Relaxed structures: P-3m1 La2O2Se(0001) on Fm-3m GeTe(111)

2 cells of La2O2Se(0001) on 2 of GeTe(111), with [11-20] along [10-1]; the film is strained by +3.2% and +3.2% in the plane and −2.5% along its normal. The learned potential PET-MAD placed the film on the substrate, for up to three pairs of terminations. DFT then relaxed up to 6 Å on each side of the interface, with the rest of the substrate held and the rest of the film rigid, and the same atoms of each slab alone.

The strained slab of P-3m1 La2O2Se(0001) alone (12 La, 12 O and 6 Se atoms), relaxed in r2SCAN+rVV10:
30
Lattice="4.2036 0 0 0 7.2808 0 0 0 33.6" pbc="T T F"
O 3.408 2.899 7.299
O 1.474 6.538 7.302
La 1.452 1.665 7.819
La 3.435 5.307 7.818
Se 3.503 0.458 9.832
Se 1.383 4.099 9.832
La 3.492 2.885 11.842
La 1.394 6.526 11.842
O 1.395 1.672 12.452
O 3.496 5.312 12.452
O 3.492 2.886 14.182
O 1.39 6.527 14.182
La 1.392 1.673 14.791
La 3.494 5.313 14.791
Se 3.494 0.458 16.803
Se 1.393 4.098 16.803
La 3.496 2.884 18.816
La 1.394 6.525 18.816
O 1.395 1.672 19.425
O 3.496 5.312 19.425
O 3.492 2.886 21.155
O 1.39 6.527 21.155
La 1.392 1.673 21.764
La 3.494 5.313 21.764
Se 3.495 0.461 23.792
Se 1.393 4.101 23.792
La 3.495 2.885 25.82
La 1.393 6.525 25.82
O 1.396 1.674 26.328
O 3.498 5.314 26.328
